Relaxed structures from a DFT study of interstitial Si inside the layer in free-standing monolayer 2H-WSe2

They can include metastable forms and reference structures, such as a clean host or a free molecule. Learned potentials proposed many of the starting structures, and made any amorphous part.

A slab (Se72SiW36, charge +2), relaxed in r2SCAN+rVV10:
109
Lattice="19.7951 0 0 -9.8975 17.143 0 0 0 19" pbc="T T F"
Se -1.66 5.014 7.726
Se 4.759 16.076 7.737
Se 6.599 1.904 7.832
Se 9.902 1.898 7.826
Se 13.214 1.887 7.839
Se 0.013 2.143 7.833
Se 8.254 4.747 7.836
Se 11.557 4.74 7.836
Se 14.862 4.749 7.836
Se 4.958 4.76 7.829
Se 1.661 4.892 7.799
Se 3.319 7.644 7.836
Se 6.607 7.6 7.826
Se 9.902 7.584 7.826
Se 13.197 7.593 7.829
Se -3.321 7.682 7.827
Se 0.012 7.713 7.825
Se 8.245 10.427 7.834
Se 11.557 10.42 7.83
Se -4.942 10.46 7.818
Se -1.654 10.499 7.824
Se 1.641 10.49 7.82
Se 4.945 10.455 7.825
Se 9.902 13.235 7.81
Se -6.558 13.25 7.821
Se -3.292 13.315 7.83
Se -0.018 13.327 7.823
Se 3.248 13.279 7.826
Se 6.565 13.28 7.839
Se -8.067 16.097 7.791
Se -4.871 16.148 7.799
Se 8.068 16.089 7.8
Se -1.653 16.184 7.832
Se 1.594 16.172 7.83
Se 3.263 1.898 7.873
Se 16.601 1.865 7.905
W 9.875 0 9.5
W 18.465 0.814 9.5
W 8.256 2.84 9.5
W 11.553 2.834 9.5
W 14.863 2.847 9.5
W 4.954 2.861 9.5
W 1.671 3.068 9.5
W -1.601 3.328 9.5
W 3.316 5.735 9.5
W 6.599 5.706 9.5
W 9.906 5.693 9.5
W 13.212 5.695 9.5
W -3.305 5.791 9.5
W 0 5.828 9.5
W 8.255 8.529 9.5
W 11.547 8.528 9.5
W -1.657 8.618 9.5
W 1.663 8.617 9.5
W 4.972 8.568 9.5
W 14.829 8.584 9.5
W -3.306 11.42 9.5
W -0.007 11.436 9.5
W 3.286 11.397 9.5
W 6.586 11.384 9.5
W 9.907 11.363 9.5
W 13.216 11.369 9.5
W 11.59 14.126 9.5
W 4.869 14.235 9.5
W 8.255 14.163 9.5
W -4.935 14.263 9.5
W -1.652 14.276 9.5
W 1.616 14.263 9.5
Si 10.183 16.226 9.5
W 6.263 16.892 9.5
W -6.449 17.073 9.5
W -3.299 17.135 9.5
W 3.247 17.102 9.5
Se 3.263 1.898 11.128
Se 16.601 1.865 11.095
Se 6.599 1.904 11.168
Se 9.902 1.898 11.174
Se 13.214 1.887 11.161
Se 0.013 2.143 11.167
Se 8.254 4.747 11.164
Se 11.557 4.74 11.164
Se 14.862 4.749 11.164
Se 4.958 4.76 11.171
Se 1.661 4.893 11.202
Se 3.319 7.644 11.164
Se 6.607 7.6 11.174
Se 9.902 7.584 11.174
Se 13.197 7.593 11.171
Se -3.321 7.682 11.172
Se 0.012 7.713 11.175
Se 8.245 10.427 11.166
Se 11.557 10.42 11.17
Se -4.942 10.46 11.182
Se -1.654 10.499 11.175
Se 1.641 10.49 11.18
Se 4.945 10.455 11.175
Se 9.903 13.235 11.19
Se -6.558 13.25 11.179
Se -3.292 13.315 11.17
Se -0.018 13.327 11.177
Se 3.248 13.279 11.175
Se 6.565 13.28 11.161
Se -8.066 16.097 11.209
Se -4.871 16.148 11.201
Se 8.068 16.09 11.2
Se -1.653 16.184 11.168
Se 1.594 16.172 11.17
Se -1.66 5.014 11.274
Se 4.759 16.076 11.263

A slab (Se72SiW36, charge +2, net moment 2 μB), relaxed in r2SCAN+rVV10:
109
Lattice="19.7951 0 0 -9.8975 17.143 0 0 0 19" pbc="T T F"
Se -1.654 5.006 7.727
Se 4.752 16.075 7.736
Se 6.601 1.9 7.826
Se 9.901 1.9 7.832
Se 13.219 1.885 7.836
Se 0.013 2.121 7.832
Se 8.255 4.745 7.832
Se 11.554 4.74 7.836
Se 4.956 4.764 7.835
Se 14.866 4.752 7.837
Se 1.657 4.87 7.814
Se 3.317 7.643 7.827
Se 6.602 7.599 7.828
Se 9.902 7.59 7.828
Se 13.201 7.592 7.829
Se -3.318 7.68 7.828
Se 0.016 7.711 7.824
Se 8.249 10.431 7.834
Se 11.554 10.425 7.831
Se -4.941 10.465 7.819
Se -1.653 10.498 7.824
Se 1.638 10.487 7.822
Se 4.944 10.457 7.825
Se 9.903 13.25 7.81
Se -6.558 13.254 7.821
Se -3.296 13.317 7.826
Se -0.02 13.329 7.825
Se 3.246 13.276 7.822
Se 6.559 13.28 7.84
Se -8.078 16.097 7.772
Se 8.065 16.083 7.8
Se -4.884 16.158 7.813
Se -1.654 16.179 7.827
Se 1.588 16.17 7.83
Se 3.29 1.908 7.857
Se 16.597 1.86 7.906
W 18.458 0.799 9.5
W 8.247 2.842 9.5
W 11.565 2.833 9.5
W 4.962 2.856 9.5
W 14.863 2.85 9.5
W 1.698 3.014 9.5
W -1.593 3.315 9.5
W 6.61 5.704 9.5
W 9.903 5.696 9.5
W 13.208 5.693 9.5
W -3.296 5.788 9.5
W -0.008 5.834 9.5
W 3.309 5.751 9.5
W 8.251 8.532 9.5
W 11.553 8.529 9.5
W -1.654 8.615 9.5
W 1.67 8.61 9.5
W 4.962 8.57 9.5
W 14.831 8.587 9.5
W -3.302 11.423 9.5
W -0.008 11.438 9.5
W 3.282 11.397 9.5
W 6.589 11.381 9.5
W 9.906 11.379 9.5
W 13.213 11.37 9.5
W 11.594 14.134 9.5
W 4.859 14.237 9.5
W 8.249 14.165 9.5
W -4.934 14.259 9.5
W -1.66 14.275 9.5
W 1.621 14.261 9.5
Si 10.223 16.261 9.5
W 6.26 16.88 9.5
W -6.476 17.101 9.5
W -3.282 17.136 9.5
W -0.028 17.138 9.5
W 3.24 17.101 9.5
Se 3.29 1.908 11.143
Se 16.597 1.86 11.094
Se 6.601 1.9 11.174
Se 9.901 1.9 11.168
Se 13.219 1.885 11.164
Se 0.013 2.121 11.167
Se 8.255 4.745 11.168
Se 11.554 4.74 11.164
Se 4.956 4.764 11.165
Se 14.866 4.752 11.163
Se 1.657 4.87 11.186
Se 3.317 7.643 11.173
Se 6.602 7.599 11.172
Se 9.902 7.59 11.172
Se 13.201 7.592 11.171
Se -3.318 7.68 11.172
Se 0.016 7.711 11.176
Se 8.249 10.431 11.166
Se 11.554 10.425 11.169
Se -4.941 10.465 11.181
Se -1.653 10.498 11.176
Se 1.638 10.487 11.178
Se 4.944 10.457 11.175
Se 9.903 13.25 11.19
Se -6.559 13.254 11.18
Se -3.296 13.317 11.174
Se -0.02 13.329 11.175
Se 3.246 13.276 11.178
Se 6.559 13.28 11.16
Se -8.078 16.097 11.229
Se 8.066 16.083 11.2
Se -4.884 16.158 11.187
Se -1.654 16.179 11.174
Se 1.588 16.17 11.17
Se -1.654 5.006 11.273
Se 4.752 16.075 11.265

A slab (Se72SiW36, charge +2), relaxed in r2SCAN+rVV10:
109
Lattice="19.7951 0 0 -9.8975 17.143 0 0 0 19" pbc="T T F"
Se -1.649 4.944 7.713
Se -8.09 16.101 7.714
Se 4.793 16.101 7.714
Se 3.324 1.888 7.839
Se 6.604 1.909 7.831
Se 9.892 1.909 7.831
Se 13.173 1.888 7.838
Se 1.647 4.792 7.838
Se 4.954 4.766 7.835
Se 8.248 4.761 7.833
Se 11.541 4.766 7.835
Se 14.849 4.793 7.838
Se 3.306 7.623 7.83
Se 6.598 7.62 7.833
Se 9.899 7.62 7.833
Se 13.191 7.623 7.83
Se -3.316 7.674 7.832
Se 0.018 7.674 7.832
Se -4.938 10.483 7.824
Se -1.649 10.489 7.827
Se 1.64 10.483 7.824
Se 4.95 10.47 7.83
Se 8.248 10.471 7.835
Se 11.547 10.47 7.831
Se -6.559 13.292 7.833
Se -3.289 13.329 7.828
Se -0.009 13.329 7.828
Se 3.261 13.292 7.832
Se 6.571 13.322 7.839
Se 9.926 13.322 7.839
Se -4.893 16.179 7.833
Se -1.649 16.18 7.824
Se 1.595 16.179 7.833
Se 0.051 1.934 7.862
Se 16.444 1.936 7.862
Se 8.248 16.131 7.863
W 6.632 0.003 9.502
W 9.865 0.003 9.502
Si 18.147 0.952 9.495
W 1.699 2.887 9.499
W 4.959 2.857 9.501
W 8.248 2.856 9.502
W 11.538 2.858 9.501
W 14.796 2.888 9.499
W -1.649 3.253 9.497
W 3.304 5.724 9.501
W 6.605 5.718 9.502
W 9.891 5.719 9.501
W 13.192 5.724 9.501
W -3.27 5.779 9.499
W -0.028 5.779 9.499
W -4.967 8.599 9.501
W -1.649 8.599 9.5
W 1.669 8.599 9.501
W 4.947 8.574 9.501
W 8.248 8.565 9.502
W 11.549 8.573 9.501
W -6.584 11.4 9.501
W -3.291 11.434 9.501
W -0.007 11.434 9.501
W 3.286 11.4 9.501
W 6.593 11.421 9.501
W 9.903 11.42 9.501
W 8.249 14.229 9.5
W -8.177 14.281 9.501
W -4.925 14.273 9.502
W -1.649 14.279 9.502
W 1.628 14.273 9.501
W 4.878 14.28 9.501
W -9.554 16.944 9.499
W 6.257 16.945 9.499
W -6.557 17.086 9.501
W 3.259 17.087 9.501
Se 0.05 1.934 11.134
Se 16.446 1.935 11.133
Se 8.248 16.133 11.134
Se 3.322 1.888 11.162
Se 6.604 1.909 11.172
Se 9.893 1.909 11.172
Se 13.174 1.888 11.162
Se 1.646 4.791 11.161
Se 4.954 4.766 11.167
Se 8.248 4.761 11.17
Se 11.542 4.766 11.167
Se 14.85 4.792 11.162
Se 3.305 7.622 11.172
Se 6.597 7.62 11.17
Se 9.899 7.62 11.17
Se 13.191 7.622 11.172
Se -3.315 7.673 11.169
Se 0.017 7.673 11.169
Se -4.938 10.483 11.178
Se -1.649 10.488 11.175
Se 1.64 10.483 11.178
Se 4.95 10.471 11.172
Se 8.248 10.471 11.168
Se 11.547 10.47 11.172
Se -6.56 13.293 11.17
Se -3.289 13.329 11.176
Se -0.009 13.329 11.175
Se 3.262 13.293 11.17
Se 6.572 13.323 11.162
Se 9.925 13.323 11.162
Se -4.894 16.18 11.17
Se -1.649 16.18 11.179
Se 1.596 16.18 11.169
Se -1.649 4.942 11.284
Se -8.092 16.102 11.287
Se 4.794 16.102 11.286

A slab (Se72SiW36), relaxed in r2SCAN+rVV10:
109
Lattice="19.7951 0 0 -9.8975 17.143 0 0 0 19" pbc="T T F"
Se -1.649 4.943 7.721
Se -8.09 16.1 7.719
Se 4.792 16.1 7.722
Se 3.326 1.892 7.839
Se 6.61 1.907 7.831
Se 9.888 1.906 7.832
Se 13.172 1.892 7.841
Se 1.652 4.791 7.84
Se 4.951 4.764 7.838
Se 8.249 4.765 7.834
Se 11.547 4.763 7.84
Se 14.846 4.79 7.841
Se 3.306 7.628 7.831
Se 6.602 7.618 7.834
Se 9.896 7.618 7.834
Se 13.191 7.627 7.832
Se -3.311 7.67 7.834
Se 0.014 7.671 7.834
Se -4.941 10.48 7.827
Se -1.649 10.491 7.828
Se 1.643 10.481 7.828
Se 4.945 10.467 7.832
Se 8.249 10.474 7.838
Se 11.552 10.466 7.831
Se -6.559 13.296 7.833
Se -3.285 13.326 7.828
Se -0.012 13.327 7.829
Se 3.262 13.297 7.835
Se 6.574 13.318 7.84
Se 9.922 13.318 7.839
Se -4.896 16.177 7.833
Se -1.648 16.183 7.827
Se 1.6 16.177 7.835
Se 0.05 1.935 7.866
Se 16.448 1.934 7.868
Se 8.249 16.133 7.866
W 6.626 0 9.5
W 9.872 0 9.501
Si 18.146 0.952 9.501
W 1.698 2.884 9.499
W 4.966 2.852 9.499
W 8.249 2.861 9.5
W 11.532 2.851 9.501
W 14.8 2.884 9.502
W -1.647 3.25 9.502
W 3.303 5.732 9.5
W 6.602 5.716 9.5
W 9.896 5.716 9.5
W 13.195 5.732 9.501
W -3.277 5.776 9.501
W -0.02 5.777 9.501
W -4.962 8.595 9.5
W -1.649 8.605 9.5
W 1.664 8.595 9.5
W 4.953 8.57 9.5
W 8.249 8.568 9.5
W 11.545 8.57 9.5
W -6.584 11.406 9.499
W -3.294 11.432 9.5
W -0.003 11.432 9.5
W 3.287 11.406 9.501
W 6.586 11.417 9.5
W 9.912 11.417 9.499
W 8.249 14.23 9.5
W -8.183 14.273 9.499
W -4.919 14.27 9.499
W -1.649 14.282 9.5
W 1.622 14.27 9.501
W 4.885 14.273 9.501
W -9.556 16.947 9.499
W 6.26 16.946 9.5
W -6.554 17.094 9.499
W 3.257 17.095 9.501
Se 0.052 1.934 11.135
Se 16.447 1.932 11.134
Se 8.25 16.132 11.133
Se 3.326 1.892 11.159
Se 6.609 1.906 11.168
Se 9.887 1.906 11.169
Se 13.172 1.892 11.161
Se 1.653 4.79 11.16
Se 4.951 4.763 11.161
Se 8.249 4.765 11.167
Se 11.546 4.763 11.162
Se 14.846 4.79 11.161
Se 3.306 7.628 11.169
Se 6.602 7.618 11.167
Se 9.896 7.618 11.166
Se 13.191 7.628 11.169
Se -3.312 7.671 11.167
Se 0.014 7.671 11.167
Se -4.941 10.481 11.172
Se -1.649 10.492 11.172
Se 1.643 10.481 11.173
Se 4.946 10.467 11.169
Se 8.249 10.475 11.161
Se 11.552 10.467 11.168
Se -6.56 13.297 11.165
Se -3.286 13.327 11.172
Se -0.013 13.327 11.172
Se 3.262 13.297 11.168
Se 6.576 13.317 11.16
Se 9.923 13.318 11.159
Se -4.897 16.176 11.165
Se -1.649 16.183 11.173
Se 1.599 16.177 11.167
Se -1.648 4.944 11.281
Se -8.09 16.1 11.279
Se 4.793 16.1 11.28

A slab (Se72SiW36), relaxed in r2SCAN+rVV10:
109
Lattice="19.7951 0 0 -9.8975 17.143 0 0 0 19" pbc="T T F"
Se -1.654 4.987 7.742
Se -8.03 16.065 7.658
Se 4.752 16.082 7.742
Se 3.314 1.918 7.843
Se 6.62 1.911 7.829
Se 9.908 1.907 7.834
Se 13.218 1.893 7.841
Se 0.014 2.106 7.824
Se 14.868 4.749 7.842
Se 1.66 4.842 7.828
Se 4.961 4.769 7.84
Se 8.26 4.762 7.832
Se 11.562 4.753 7.84
Se 3.311 7.639 7.827
Se 6.608 7.614 7.831
Se 9.904 7.608 7.832
Se 13.2 7.609 7.834
Se -3.314 7.676 7.832
Se 0.015 7.698 7.826
Se -4.941 10.475 7.825
Se -1.654 10.497 7.826
Se 1.636 10.484 7.823
Se 4.937 10.456 7.827
Se 8.249 10.462 7.839
Se 11.553 10.454 7.829
Se -6.556 13.28 7.83
Se -3.289 13.327 7.826
Se -0.021 13.327 7.826
Se 3.238 13.281 7.825
Se 6.535 13.285 7.827
Se 9.894 13.313 7.843
Se 8.08 16.079 7.823
Se -4.882 16.181 7.83
Se -1.645 16.185 7.825
Se 1.592 16.175 7.832
Se 16.6 1.845 7.917
W 6.638 0.005 9.499
W 9.875 -0.001 9.5
W 18.491 0.753 9.505
W 11.563 2.844 9.501
W 14.87 2.844 9.503
W 4.973 2.853 9.499
W 8.263 2.861 9.499
W 1.726 2.959 9.501
W -1.588 3.277 9.504
W 6.614 5.716 9.499
W 9.908 5.708 9.5
W 13.216 5.707 9.501
W -3.299 5.784 9.502
W -0.007 5.821 9.501
W 3.309 5.752 9.499
W -4.959 8.591 9.5
W -1.649 8.614 9.5
W 1.664 8.605 9.499
W 4.956 8.568 9.498
W 8.254 8.558 9.498
W 11.551 8.556 9.499
W -3.299 11.432 9.499
W -0.009 11.434 9.499
W 3.278 11.4 9.499
W 6.571 11.401 9.498
W 9.913 11.41 9.499
W 13.212 11.392 9.499
W -8.189 14.215 9.499
W 4.853 14.238 9.5
W 8.199 14.17 9.5
W -4.921 14.269 9.499
W -1.653 14.284 9.499
W 1.613 14.265 9.5
Si -9.14 16.695 9.501
W 6.266 16.88 9.504
W -6.508 17.128 9.499
W 3.239 17.108 9.502
Se 16.601 1.845 11.091
Se 3.316 1.918 11.156
Se 6.62 1.91 11.169
Se 9.906 1.907 11.167
Se 13.217 1.893 11.163
Se 0.016 2.108 11.182
Se 1.661 4.843 11.172
Se 4.961 4.769 11.158
Se 8.26 4.762 11.166
Se 11.561 4.754 11.161
Se 14.867 4.75 11.163
Se 3.311 7.64 11.17
Se 6.607 7.614 11.166
Se 9.903 7.609 11.166
Se 13.199 7.61 11.167
Se -3.314 7.678 11.17
Se 0.016 7.699 11.175
Se -4.942 10.476 11.174
Se -1.654 10.498 11.173
Se 1.637 10.484 11.175
Se 4.937 10.456 11.17
Se 8.248 10.462 11.157
Se 11.553 10.455 11.169
Se -6.556 13.28 11.168
Se -3.289 13.328 11.172
Se -0.021 13.327 11.173
Se 3.238 13.28 11.174
Se 6.535 13.283 11.172
Se 9.894 13.312 11.156
Se 8.079 16.075 11.182
Se -4.882 16.181 11.168
Se -1.646 16.185 11.174
Se 1.591 16.174 11.169
Se -1.653 4.989 11.263
Se -8.028 16.064 11.342
Se 4.75 16.08 11.262

A slab (Se72SiW36), relaxed in r2SCAN+rVV10:
109
Lattice="19.7951 0 0 -9.8975 17.143 0 0 0 19" pbc="T T F"
Se -1.65 4.998 7.738
Se 4.749 16.074 7.735
Se 3.361 1.933 7.826
Se 6.64 1.917 7.834
Se 9.919 1.91 7.832
Se 13.221 1.893 7.839
Se 0.003 2.138 7.805
Se 1.673 4.832 7.837
Se 4.978 4.78 7.836
Se 8.273 4.769 7.832
Se 11.57 4.759 7.84
Se 14.871 4.755 7.839
Se 3.315 7.637 7.828
Se 6.614 7.619 7.833
Se 9.911 7.616 7.833
Se 13.205 7.617 7.833
Se -3.314 7.685 7.832
Se 0.019 7.698 7.825
Se -4.944 10.486 7.825
Se -1.654 10.499 7.827
Se 1.636 10.481 7.825
Se 4.936 10.453 7.827
Se 8.246 10.463 7.84
Se 11.556 10.464 7.836
Se -6.557 13.301 7.826
Se -3.289 13.334 7.832
Se -0.02 13.326 7.825
Se 3.237 13.275 7.825
Se 6.534 13.281 7.829
Se 9.892 13.302 7.835
Se -8.095 16.08 7.757
Se 8.106 16.079 7.841
Se -4.868 16.189 7.817
Se -1.636 16.188 7.825
Se 1.595 16.172 7.832
Se 16.589 1.84 7.908
W 3.445 0.008 9.5
W 6.647 0.006 9.5
W 9.882 0.003 9.5
Si 0.918 0.084 9.501
W 18.453 0.77 9.5
W 11.571 2.847 9.5
W 14.869 2.847 9.5
W 1.742 2.937 9.5
W 4.995 2.872 9.5
W 8.281 2.869 9.5
W -1.603 3.289 9.5
W 6.626 5.721 9.5
W 9.917 5.716 9.5
W 13.223 5.714 9.5
W -3.296 5.791 9.5
W 0 5.821 9.5
W 3.326 5.75 9.5
W -4.957 8.601 9.5
W -1.646 8.614 9.5
W 1.666 8.601 9.5
W 4.957 8.567 9.5
W 8.26 8.561 9.5
W 11.558 8.561 9.5
W -6.576 11.417 9.5
W -3.299 11.434 9.5
W -0.01 11.434 9.5
W 3.277 11.394 9.5
W 6.565 11.397 9.5
W 9.904 11.414 9.5
W 4.848 14.235 9.5
W 8.206 14.157 9.5
W 11.584 14.179 9.5
W -4.921 14.291 9.5
W -1.646 14.288 9.5
W 1.614 14.26 9.5
W 6.258 16.862 9.5
W 3.242 17.105 9.5
Se 16.588 1.84 11.092
Se 3.361 1.932 11.175
Se 6.64 1.917 11.167
Se 9.919 1.91 11.169
Se 13.222 1.893 11.161
Se 0.002 2.138 11.195
Se 1.673 4.832 11.164
Se 4.978 4.78 11.164
Se 8.273 4.769 11.169
Se 11.57 4.759 11.16
Se 14.871 4.755 11.161
Se 3.315 7.638 11.172
Se 6.614 7.619 11.167
Se 9.911 7.616 11.168
Se 13.205 7.617 11.168
Se -3.314 7.685 11.169
Se 0.019 7.698 11.176
Se -4.944 10.486 11.175
Se -1.654 10.499 11.174
Se 1.636 10.481 11.175
Se 4.936 10.453 11.174
Se 8.246 10.463 11.161
Se 11.556 10.464 11.165
Se -6.557 13.301 11.174
Se -3.289 13.334 11.168
Se -0.02 13.326 11.175
Se 3.237 13.275 11.175
Se 6.534 13.281 11.171
Se 9.892 13.303 11.165
Se -8.095 16.08 11.244
Se 8.107 16.08 11.159
Se -4.867 16.188 11.183
Se -1.636 16.188 11.176
Se 1.595 16.172 11.168
Se -1.65 4.998 11.262
Se 4.749 16.074 11.265

A slab (Se72SiW36, charge +1, net moment 1 μB), relaxed in r2SCAN+rVV10:
109
Lattice="19.7951 0 0 -9.8975 17.143 0 0 0 19" pbc="T T F"
Se -1.655 5.008 7.731
Se 4.752 16.074 7.738
Se 6.605 1.902 7.833
Se 9.9 1.898 7.831
Se 13.213 1.888 7.84
Se 0.014 2.121 7.831
Se 8.254 4.748 7.835
Se 11.557 4.741 7.839
Se 14.864 4.749 7.839
Se 4.957 4.764 7.835
Se 1.661 4.872 7.816
Se 3.316 7.644 7.832
Se 6.606 7.6 7.832
Se 9.902 7.587 7.831
Se 13.199 7.594 7.832
Se -3.316 7.68 7.831
Se 0.016 7.71 7.825
Se 8.246 10.432 7.836
Se 11.557 10.424 7.833
Se -4.94 10.462 7.822
Se -1.653 10.498 7.827
Se 1.641 10.487 7.826
Se 4.944 10.454 7.829
Se 9.904 13.245 7.817
Se -6.557 13.255 7.82
Se -3.293 13.318 7.832
Se -0.02 13.327 7.827
Se 3.245 13.277 7.826
Se 6.56 13.279 7.84
Se -8.077 16.098 7.772
Se 8.062 16.084 7.799
Se -4.885 16.157 7.811
Se -1.654 16.182 7.829
Se 1.589 16.171 7.833
Se 3.29 1.909 7.858
Se 16.599 1.862 7.906
W 18.46 0.799 9.499
W 8.256 2.846 9.501
W 11.556 2.834 9.501
W 14.864 2.846 9.5
W 4.96 2.859 9.5
W 1.696 3.015 9.499
W -1.59 3.313 9.499
W 6.605 5.704 9.502
W 9.904 5.693 9.502
W 13.213 5.696 9.501
W -3.301 5.789 9.501
W -0.005 5.834 9.5
W 3.315 5.751 9.501
W 8.255 8.535 9.502
W 11.55 8.53 9.502
W -1.651 8.617 9.501
W 1.666 8.61 9.502
W 4.964 8.566 9.502
W 14.832 8.583 9.501
W -3.303 11.421 9.501
W -0.008 11.436 9.502
W 3.285 11.399 9.502
W 6.586 11.384 9.502
W 9.907 11.368 9.501
W 13.217 11.374 9.501
W 11.599 14.135 9.5
W 4.863 14.234 9.501
W 8.247 14.167 9.5
W -4.936 14.259 9.5
W -1.655 14.279 9.502
W 1.617 14.261 9.502
Si 10.217 16.252 9.498
W 6.257 16.888 9.499
W -6.471 17.105 9.499
W -3.288 17.133 9.501
W -0.028 17.139 9.502
W 3.241 17.102 9.501
Se 3.289 1.908 11.141
Se 16.599 1.862 11.093
Se 6.604 1.902 11.168
Se 9.9 1.898 11.171
Se 13.214 1.888 11.162
Se 0.014 2.12 11.167
Se 8.254 4.747 11.168
Se 11.558 4.741 11.163
Se 14.865 4.748 11.163
Se 4.956 4.763 11.167
Se 1.66 4.871 11.185
Se 3.316 7.643 11.172
Se 6.606 7.6 11.172
Se 9.902 7.587 11.172
Se 13.2 7.594 11.171
Se -3.316 7.679 11.171
Se 0.016 7.709 11.177
Se 8.246 10.432 11.167
Se 11.558 10.424 11.169
Se -4.941 10.462 11.18
Se -1.653 10.498 11.177
Se 1.641 10.487 11.178
Se 4.945 10.454 11.175
Se 9.904 13.246 11.184
Se -6.557 13.255 11.181
Se -3.294 13.319 11.17
Se -0.02 13.327 11.176
Se 3.246 13.278 11.177
Se 6.561 13.28 11.162
Se -8.078 16.097 11.226
Se 8.062 16.085 11.199
Se -4.887 16.157 11.189
Se -1.655 16.182 11.173
Se 1.59 16.171 11.17
Se -1.655 5.007 11.269
Se 4.753 16.075 11.262

A slab (Se72SiW36, charge +1, net moment 1 μB), relaxed in r2SCAN+rVV10:
109
Lattice="19.7951 0 0 -9.8975 17.143 0 0 0 19" pbc="T T F"
Se -1.65 4.977 7.703
Se -8.114 16.095 7.731
Se 4.815 16.096 7.731
Se 3.313 1.896 7.839
Se 6.605 1.907 7.831
Se 9.891 1.907 7.831
Se 13.183 1.896 7.839
Se 1.643 4.789 7.843
Se 4.947 4.762 7.838
Se 8.248 4.761 7.831
Se 11.549 4.762 7.838
Se 14.853 4.789 7.843
Se 3.303 7.625 7.829
Se 6.6 7.61 7.832
Se 9.896 7.61 7.832
Se 13.192 7.625 7.829
Se -3.314 7.686 7.832
Se 0.015 7.686 7.832
Se -4.944 10.486 7.826
Se -1.649 10.502 7.826
Se 1.645 10.486 7.826
Se 4.944 10.457 7.83
Se 8.248 10.459 7.835
Se 11.552 10.457 7.83
Se -6.566 13.295 7.831
Se -3.289 13.334 7.828
Se -0.009 13.335 7.828
Se 3.267 13.295 7.831
Se 6.576 13.297 7.836
Se 9.92 13.297 7.836
Se -4.912 16.182 7.837
Se -1.649 16.188 7.825
Se 1.613 16.183 7.837
Se 0.032 1.922 7.852
Se 16.463 1.923 7.853
Se 8.248 16.098 7.856
W 6.622 0.002 9.5
W 9.875 0.002 9.5
Si 18.147 1.055 9.501
W 4.956 2.85 9.5
W 11.54 2.85 9.5
W 1.675 2.875 9.5
W 8.248 2.861 9.5
W 14.82 2.875 9.5
W -1.649 3.316 9.5
W 3.296 5.73 9.5
W 6.601 5.71 9.5
W 9.895 5.71 9.5
W 13.2 5.73 9.5
W -3.273 5.791 9.5
W -0.026 5.79 9.5
W -4.965 8.6 9.5
W -1.65 8.617 9.5
W 1.666 8.6 9.5
W 4.951 8.562 9.5
W 8.248 8.558 9.5
W 11.545 8.562 9.5
W -3.296 11.439 9.5
W -0.003 11.439 9.5
W 3.291 11.407 9.5
W 6.587 11.402 9.5
W 9.909 11.402 9.5
W 13.205 11.406 9.5
W 8.248 14.206 9.499
W -8.196 14.26 9.499
W -4.93 14.271 9.5
W -1.649 14.289 9.5
W 1.632 14.271 9.5
W 4.897 14.26 9.499
W -9.598 16.936 9.499
W 6.301 16.937 9.499
W -6.58 17.107 9.5
W 3.281 17.107 9.5
Se 0.033 1.922 11.147
Se 16.462 1.922 11.147
Se 8.248 16.098 11.143
Se 3.313 1.896 11.161
Se 6.605 1.906 11.169
Se 9.891 1.906 11.169
Se 13.183 1.896 11.161
Se 1.643 4.789 11.157
Se 4.947 4.762 11.162
Se 8.248 4.761 11.169
Se 11.549 4.762 11.162
Se 14.853 4.789 11.157
Se 3.303 7.625 11.171
Se 6.6 7.61 11.168
Se 9.896 7.61 11.168
Se 13.193 7.626 11.171
Se -3.314 7.686 11.167
Se 0.015 7.686 11.167
Se -4.944 10.487 11.173
Se -1.649 10.502 11.174
Se 1.645 10.487 11.173
Se 4.944 10.458 11.17
Se 8.248 10.46 11.164
Se 11.552 10.458 11.17
Se -6.566 13.295 11.168
Se -3.289 13.335 11.172
Se -0.009 13.335 11.172
Se 3.267 13.295 11.168
Se 6.576 13.297 11.163
Se 9.92 13.297 11.163
Se -4.912 16.182 11.162
Se -1.649 16.187 11.175
Se 1.613 16.182 11.162
Se -1.65 4.977 11.297
Se -8.114 16.095 11.268
Se 4.816 16.096 11.267
